Computed properties of Na2LiAsO4 (P-6m2)

This crystal was modelled from Na2CuSbO4 (P-6m2; itself a randomly generated crystal) by replacing Cu by Li, then replacing Sb by As.

How was it computed?
Structure relaxed by PBE in the program VASP. Relaxed separately: the machine-learned potential SevenNet-l3i5.

Computing times, on virtual CPUs of a shared server
Method | k-points | One run
PBE (VASP) | 13×13×4 | 2.2 min on 1 CPU
r2SCAN (VASP) | 13×13×4 | 7.9 min on 1 CPU
SevenNet-l3i5 | n/a | under 1 s on 1 CPU
One run is the wall time to compute the 8-atom cell from scratch, at fixed geometry with those k-points, plus any analysis of its bands, orbitals and charges, which differs between methods.

A machine-learned potential finds that this structure, once disturbed, distorts and gains at least 120 meV per atom.

Where are the atoms?
{"space_group": "P-6m2 (No. 187)", "abc_angstrom": [3.479, 3.479, 9.266], "angles": [90, 90, 120], "sites": [["O", "1d", 0.3333, 0.6667, 0.5], ["O", "2i", 0.6667, 0.3333, 0.1833], ["O", "1a", 0, 0, 0], ["Na", "2g", 0, 0, 0.3127], ["Li", "1f", 0.6667, 0.3333, 0.5], ["As", "1e", 0.6667, 0.3333, 0]]}

As has 5 O at 1.70 to 2.01 Å.

What is known of its stability?
At 0 K, local-orbital revPBE in the program SIESTA finds no imaginary vibration at the zone centre, though SevenNet-l3i5 finds it unstable against strain.

What does the calculation predict?
Formation energy (eV/atom): PBE gives −1.279, SevenNet-l3i5 gives −1.281
Volume per atom (Å³): PBE gives 12.14, SevenNet-l3i5 gives 12.08
Highest TO phonon at Γ (cm⁻¹): SevenNet-l3i5 gives 884

It has no band gap in PBE.